Relaxed structures from a DFT study of these cases:
- the reaction Zn* + 2 F* + HNMe2(g) → Zn vacancy + ZnF(NMe2)(g) + HF(g) at a top Zn atom (originally bonded to 4 F and 1 O) on fluorinated wurtzite ZnO(10-10), with 11.9 F per nm²
- the reaction Zn* + 2 F* → Zn vacancy + ZnF2(g) at a top Zn atom (originally bonded to 4 F and 1 O) on fluorinated wurtzite ZnO(10-10), with 11.9 F per nm²
- the reaction Zn(NMe2)* + F* → Zn vacancy + ZnF(NMe2)(g) at a top Zn atom (originally bonded to 4 F and 1 O) on fluorinated wurtzite ZnO(10-10), with 11.9 F per nm²
- the reaction Zn* + F* + Ga(NMe2)3(g) → Zn(NMe2)* + GaF(NMe2)2(g) at a top Zn atom (originally bonded to 4 F and 1 O) on fluorinated wurtzite ZnO(10-10), with 11.9 F per nm²
- the reaction Zn* + 2 F* + Ga(NMe2)3(g) → Zn vacancy + ZnF(NMe2)(g) + GaF(NMe2)2(g) at a top Zn atom (originally bonded to 4 F and 1 O) on fluorinated wurtzite ZnO(10-10), with 11.9 F per nm²
- the reaction Zn* + F* + HNMe2(g) → Zn(NMe2)* + HF(g) at a top Zn atom (originally bonded to 4 F and 1 O) on fluorinated wurtzite ZnO(10-10), with 11.9 F per nm²
- a top Zn atom (originally bonded to 4 F and 1 O) carrying 1 NMe2 (the surface has 1 F fewer) on fluorinated wurtzite ZnO(10-10), with 11.9 F per nm²

They can include metastable forms and reference structures, such as a clean host or a free molecule. Learned potentials proposed many of the starting structures, and made any amorphous part.

A slab (C2F31H6NO48Zn64), relaxed in r2SCAN+rVV10 with the first 72 atoms held:
152
Lattice="12.232 0 0 -5.4269 10.9622 0 0 0 32.5" pbc="T T F"
F 7.604 2.604 6
F 3.189 5.344 6
F -1.225 8.085 6
F 6.592 10.825 6
F 5.708 0.108 6.566
F 1.293 2.848 6.566
F 9.11 5.589 6.566
F 4.696 8.329 6.566
Zn 0.763 1.065 7.164
Zn 8.58 3.806 7.164
Zn 4.166 6.546 7.164
Zn -0.249 9.287 7.164
Zn 6.806 1.475 7.353
Zn 2.391 4.216 7.353
Zn -2.023 6.957 7.353
Zn 5.794 9.697 7.353
O 2.419 0.333 7.753
O 10.237 3.073 7.753
O 5.822 5.814 7.753
O 1.407 8.554 7.753
F 8.484 0.379 7.923
F 4.069 3.119 7.923
F -0.345 5.86 7.923
F 7.472 8.6 7.923
O 11.643 0.29 8.563
Zn 10.093 1.431 8.645
O 7.228 3.031 8.563
Zn 5.678 4.171 8.645
O 2.813 5.771 8.563
Zn 1.264 6.912 8.645
O -1.601 8.512 8.563
Zn -3.151 9.652 8.645
Zn 3.641 1.34 8.679
Zn -0.774 4.081 8.679
Zn 7.043 6.822 8.679
Zn 2.629 9.562 8.679
F 5.519 0.695 8.988
F 1.105 3.436 8.988
F 8.922 6.176 8.988
F 4.507 8.917 8.988
Zn 12.2 0.006 10.413
Zn 7.785 2.747 10.413
Zn 3.371 5.487 10.413
Zn -1.044 8.228 10.413
O 9.46 1.704 10.505
O 5.045 4.444 10.505
O 0.63 7.185 10.505
O -3.784 9.925 10.505
O 3.331 1.725 10.573
O -1.083 4.466 10.573
O 6.734 7.206 10.573
O 2.319 9.947 10.573
Zn 6.114 0.017 10.766
Zn 1.699 2.757 10.766
Zn -2.716 5.498 10.766
Zn 5.102 8.238 10.766
Zn 9.171 0.023 11.44
Zn 10.832 2.724 11.447
Zn 4.756 2.763 11.44
Zn 0.342 5.504 11.44
Zn 6.417 5.465 11.447
Zn -4.073 8.244 11.44
Zn 2.002 8.205 11.447
Zn -2.412 10.946 11.447
O 0.27 1.677 11.48
O 6.446 1.766 11.519
O 8.087 4.417 11.48
O 2.031 4.507 11.519
O -2.384 7.247 11.519
O 3.673 7.158 11.48
O -0.742 9.898 11.48
O 5.433 9.988 11.519
O 2.486 0.294 13.344
O 8.67 0.389 13.31
Zn 0.8 1.329 13.347
O 10.297 3.029 13.336
O 4.252 3.129 13.307
Zn 8.616 4.058 13.341
O 5.88 5.776 13.339
O -0.169 5.858 13.32
Zn 4.196 6.81 13.346
O 7.659 8.618 13.309
Zn -0.211 9.545 13.348
Zn 6.993 1.408 13.375
Zn 2.575 4.152 13.373
Zn -1.836 6.895 13.371
O 1.469 8.504 13.351
Zn 5.979 9.638 13.373
Zn 3.924 1.375 14.046
Zn 7.309 6.867 14.037
Zn 2.902 9.598 14.048
Zn -0.511 4.11 14.073
O 5.558 0.336 14.21
O 1.14 3.086 14.203
O 8.946 5.827 14.181
O 4.544 8.564 14.204
O 11.681 0.336 14.334
O 7.264 3.073 14.337
O 2.846 5.818 14.334
O -1.556 8.55 14.348
Zn 10.003 1.371 14.431
Zn 5.588 4.108 14.417
Zn 1.162 6.836 14.44
Zn -3.235 9.588 14.424
F 3.336 2.041 15.83
F 6.73 7.517 15.834
F 2.324 10.269 15.829
F -1.179 4.654 15.865
Zn 1.451 2.716 16.094
Zn 9.223 5.447 16.061
Zn 4.848 8.199 16.095
Zn 0.447 10.919 16.105
Zn 0.089 0.078 16.192
Zn 7.906 2.794 16.193
Zn 3.478 5.548 16.187
Zn -0.912 8.254 16.202
O 9.468 1.681 16.28
O 5.024 4.398 16.261
O 0.61 7.077 16.305
O -3.797 9.878 16.271
F 6.281 1.739 16.88
F 1.916 4.466 16.901
F -2.554 7.208 16.863
F 5.3 9.955 16.886
O 0.229 1.73 17.042
O 8.023 4.461 17.047
O 3.649 7.199 17.059
O -0.763 9.917 17.059
Zn 9.093 0.134 17.491
Zn 4.606 2.832 17.455
Zn 8.017 8.315 17.46
Zn 10.832 2.58 17.65
Zn 6.361 5.183 17.635
Zn 0.201 5.573 17.558
Zn -2.426 10.642 17.641
Zn 2.007 7.936 17.669
F 3.509 1.465 18.261
F 6.94 6.943 18.27
F 2.559 9.724 18.256
N -0.776 4.225 18.622
H 9.608 5.283 18.724
F 9.929 1.247 18.82
F 5.412 3.96 18.813
F -3.362 9.407 18.817
F 1.067 6.788 18.88
H 1.007 3.164 19.105
C -1.85 4.904 19.391
C 0.202 3.696 19.613
H -1.442 5.735 19.976
H 9.908 4.199 20.082
H 0.629 4.511 20.206
H -0.293 2.995 20.294

A slab (C2F31H6NO48Zn64), relaxed in r2SCAN+rVV10 with the first 72 atoms held:
152
Lattice="12.232 0 0 -5.4269 10.9622 0 0 0 32.5" pbc="T T F"
F 7.604 2.604 6
F 3.189 5.344 6
F -1.225 8.085 6
F 6.592 10.825 6
F 5.708 0.108 6.566
F 1.293 2.848 6.566
F 9.11 5.589 6.566
F 4.696 8.329 6.566
Zn 0.763 1.065 7.164
Zn 8.58 3.806 7.164
Zn 4.166 6.546 7.164
Zn -0.249 9.287 7.164
Zn 6.806 1.475 7.353
Zn 2.391 4.216 7.353
Zn -2.023 6.957 7.353
Zn 5.794 9.697 7.353
O 2.419 0.333 7.753
O 10.237 3.073 7.753
O 5.822 5.814 7.753
O 1.407 8.554 7.753
F 8.484 0.379 7.923
F 4.069 3.119 7.923
F -0.345 5.86 7.923
F 7.472 8.6 7.923
O 11.643 0.29 8.563
Zn 10.093 1.431 8.645
O 7.228 3.031 8.563
Zn 5.678 4.171 8.645
O 2.813 5.771 8.563
Zn 1.264 6.912 8.645
O -1.601 8.512 8.563
Zn -3.151 9.652 8.645
Zn 3.641 1.34 8.679
Zn -0.774 4.081 8.679
Zn 7.043 6.822 8.679
Zn 2.629 9.562 8.679
F 5.519 0.695 8.988
F 1.105 3.436 8.988
F 8.922 6.176 8.988
F 4.507 8.917 8.988
Zn 12.2 0.006 10.413
Zn 7.785 2.747 10.413
Zn 3.371 5.487 10.413
Zn -1.044 8.228 10.413
O 9.46 1.704 10.505
O 5.045 4.444 10.505
O 0.63 7.185 10.505
O -3.784 9.925 10.505
O 3.331 1.725 10.573
O -1.083 4.466 10.573
O 6.734 7.206 10.573
O 2.319 9.947 10.573
Zn 6.114 0.017 10.766
Zn 1.699 2.757 10.766
Zn -2.716 5.498 10.766
Zn 5.102 8.238 10.766
Zn 9.171 0.023 11.44
Zn 10.832 2.724 11.447
Zn 4.756 2.763 11.44
Zn 0.342 5.504 11.44
Zn 6.417 5.465 11.447
Zn -4.073 8.244 11.44
Zn 2.002 8.205 11.447
Zn -2.412 10.946 11.447
O 0.27 1.677 11.48
O 6.446 1.766 11.519
O 8.087 4.417 11.48
O 2.031 4.507 11.519
O -2.384 7.247 11.519
O 3.673 7.158 11.48
O -0.742 9.898 11.48
O 5.433 9.988 11.519
O 2.478 0.295 13.342
O 8.667 0.389 13.306
Zn 0.795 1.328 13.347
O 10.302 3.039 13.345
O 4.247 3.126 13.307
Zn 8.617 4.07 13.348
O 5.89 5.778 13.342
O -0.166 5.87 13.304
Zn 4.205 6.809 13.345
O 1.471 8.521 13.337
O 7.651 8.606 13.311
Zn -0.214 9.549 13.347
Zn 6.987 1.405 13.375
Zn 2.57 4.146 13.374
Zn -1.842 6.891 13.377
Zn 5.972 9.626 13.377
Zn 3.914 1.375 14.052
Zn -0.502 4.127 14.061
Zn 7.326 6.854 14.06
Zn 2.901 9.601 14.053
O 5.551 0.34 14.215
O 1.133 3.082 14.215
O 8.963 5.816 14.224
O 4.536 8.56 14.22
O 11.674 0.333 14.333
O 7.265 3.071 14.334
O 2.849 5.815 14.326
O -1.568 8.559 14.334
Zn 9.997 1.371 14.418
Zn 5.588 4.105 14.409
Zn 1.169 6.852 14.419
Zn -3.245 9.588 14.419
F 3.313 2.037 15.835
F 6.718 7.518 15.839
F 2.318 10.304 15.824
F -1.069 4.792 15.854
Zn 1.425 2.706 16.108
Zn 9.279 5.435 16.123
Zn 4.825 8.175 16.113
Zn 0.433 10.921 16.112
Zn 0.075 0.054 16.183
Zn 7.897 2.801 16.19
Zn 3.471 5.535 16.173
Zn -0.898 8.275 16.179
O 9.445 1.657 16.269
O 5.023 4.39 16.253
O 0.629 7.132 16.252
O -3.806 9.871 16.27
F 6.278 1.742 16.89
F 1.876 4.465 16.9
F -2.533 7.216 16.887
F 5.275 9.948 16.877
O 0.24 1.693 17.078
O 8.031 4.459 17.056
O 3.656 7.158 17.097
O -0.79 9.932 17.059
Zn 9.03 0.085 17.457
Zn 4.602 2.836 17.452
Zn 0.202 5.592 17.531
Zn 8.025 8.304 17.461
Zn 6.367 5.185 17.632
Zn -2.452 10.661 17.632
Zn 10.8 2.411 17.654
Zn 2 7.82 17.781
F 2.536 9.674 18.25
F 3.518 1.469 18.267
F -0.951 4.177 18.275
F 6.928 6.949 18.272
F 9.849 1.186 18.824
F 5.367 3.999 18.812
F -3.355 9.405 18.817
N 0.938 6.702 19.009
H -0.727 8.019 19.06
H 2.569 5.417 19.431
C -0.119 7.421 19.744
C 1.76 5.929 19.956
H -0.777 6.72 20.269
H 1.154 5.178 20.476
H 0.315 8.102 20.484
H 2.207 6.585 20.711

A slab (C2F31H6NO48Zn64), relaxed in r2SCAN+rVV10 with the first 72 atoms held:
152
Lattice="12.232 0 0 -5.4269 10.9622 0 0 0 32.5" pbc="T T F"
F 7.604 2.604 6
F 3.189 5.344 6
F -1.225 8.085 6
F 6.592 10.825 6
F 5.708 0.108 6.566
F 1.293 2.848 6.566
F 9.11 5.589 6.566
F 4.696 8.329 6.566
Zn 0.763 1.065 7.164
Zn 8.58 3.806 7.164
Zn 4.166 6.546 7.164
Zn -0.249 9.287 7.164
Zn 6.806 1.475 7.353
Zn 2.391 4.216 7.353
Zn -2.023 6.957 7.353
Zn 5.794 9.697 7.353
O 2.419 0.333 7.753
O 10.237 3.073 7.753
O 5.822 5.814 7.753
O 1.407 8.554 7.753
F 8.484 0.379 7.923
F 4.069 3.119 7.923
F -0.345 5.86 7.923
F 7.472 8.6 7.923
O 11.643 0.29 8.563
Zn 10.093 1.431 8.645
O 7.228 3.031 8.563
Zn 5.678 4.171 8.645
O 2.813 5.771 8.563
Zn 1.264 6.912 8.645
O -1.601 8.512 8.563
Zn -3.151 9.652 8.645
Zn 3.641 1.34 8.679
Zn -0.774 4.081 8.679
Zn 7.043 6.822 8.679
Zn 2.629 9.562 8.679
F 5.519 0.695 8.988
F 1.105 3.436 8.988
F 8.922 6.176 8.988
F 4.507 8.917 8.988
Zn 12.2 0.006 10.413
Zn 7.785 2.747 10.413
Zn 3.371 5.487 10.413
Zn -1.044 8.228 10.413
O 9.46 1.704 10.505
O 5.045 4.444 10.505
O 0.63 7.185 10.505
O -3.784 9.925 10.505
O 3.331 1.725 10.573
O -1.083 4.466 10.573
O 6.734 7.206 10.573
O 2.319 9.947 10.573
Zn 6.114 0.017 10.766
Zn 1.699 2.757 10.766
Zn -2.716 5.498 10.766
Zn 5.102 8.238 10.766
Zn 9.171 0.023 11.44
Zn 10.832 2.724 11.447
Zn 4.756 2.763 11.44
Zn 0.342 5.504 11.44
Zn 6.417 5.465 11.447
Zn -4.073 8.244 11.44
Zn 2.002 8.205 11.447
Zn -2.412 10.946 11.447
O 0.27 1.677 11.48
O 6.446 1.766 11.519
O 8.087 4.417 11.48
O 2.031 4.507 11.519
O -2.384 7.247 11.519
O 3.673 7.158 11.48
O -0.742 9.898 11.48
O 5.433 9.988 11.519
O 2.465 0.299 13.319
O 8.618 0.374 13.312
O 10.303 3.01 13.314
O 4.229 3.154 13.302
Zn 8.635 4.048 13.335
O -0.153 5.847 13.341
O 5.852 5.786 13.323
O 1.509 8.49 13.33
O 7.661 8.62 13.318
Zn 0.787 1.329 13.351
Zn 6.962 1.423 13.382
Zn 2.55 4.176 13.383
Zn 4.176 6.843 13.366
Zn -1.821 6.898 13.36
Zn -0.158 9.55 13.35
Zn 5.976 9.634 13.382
Zn 3.887 1.394 14.011
Zn 7.295 6.862 14.013
Zn -0.525 4.085 14.07
O 5.518 0.362 14.195
O 1.136 3.081 14.228
O 8.952 5.831 14.151
Zn 2.922 9.628 14.185
O 7.246 3.106 14.314
O -1.527 8.55 14.334
O 4.566 8.565 14.263
O 11.684 0.333 14.358
Zn 9.988 1.303 14.393
Zn 5.557 4.136 14.4
O 2.851 5.821 14.385
Zn 1.172 6.859 14.424
Zn -3.215 9.602 14.414
F 3.352 1.97 15.833
F 1.7 9.574 15.761
F -1.14 4.826 15.852
F 6.724 7.28 15.856
F 9.697 2.532 15.969
Zn 9.159 5.551 16.038
F 3.89 10.893 16
Zn 5.725 0.109 16.127
Zn 1.522 2.653 16.101
Zn 0.045 0.079 16.232
Zn 7.684 2.963 16.219
Zn 3.568 5.505 16.217
Zn -0.987 8.311 16.208
Zn 4.926 8.271 16.169
O -3.742 9.969 16.233
O 5.106 4.339 16.307
O 0.574 7.088 16.395
F 1.899 4.477 16.866
F -2.614 7.289 16.873
O 6.671 1.533 17.022
O 0.187 1.775 17.039
O 3.633 7.217 17.02
O 8.083 4.549 17.129
O -0.79 9.931 17.106
Zn 2.027 8.186 17.196
F 5.979 9.517 17.21
Zn 0.137 5.491 17.315
Zn 5.02 2.676 17.542
Zn 7.863 8.479 17.483
Zn 8.261 0.46 17.6
Zn -2.436 10.698 17.639
Zn -1.337 2.731 17.661
Zn 6.407 5.288 17.675
F 3.67 1.491 18.272
F 2.321 9.723 18.332
F 6.936 7.014 18.364
F 9.528 1.595 18.475
N -0.671 4.351 18.657
H -2.527 5.391 18.756
F -3.467 9.566 18.834
F 5.575 3.981 18.869
H 1.134 3.309 19.091
C -1.745 5.029 19.423
C 0.339 3.836 19.617
H -1.347 5.87 20.001
H 10.025 4.325 20.122
H 0.777 4.651 20.202
H -0.13 3.137 20.317

A molecule (C2FH6NZn), relaxed in r2SCAN+rVV10:
11
C2FH6NZn
Zn -1.586 1.116 0.397
F -2.942 2.112 0.778
N -0.27 0.033 -0.115
C 0.031 -1.186 0.607
C 0.872 0.532 -0.852
H 0.838 -1.06 1.344
H 0.351 -1.968 -0.095
H -0.849 -1.56 1.133
H 1.732 0.764 -0.206
H 0.617 1.436 -1.408
H 1.206 -0.219 -1.581
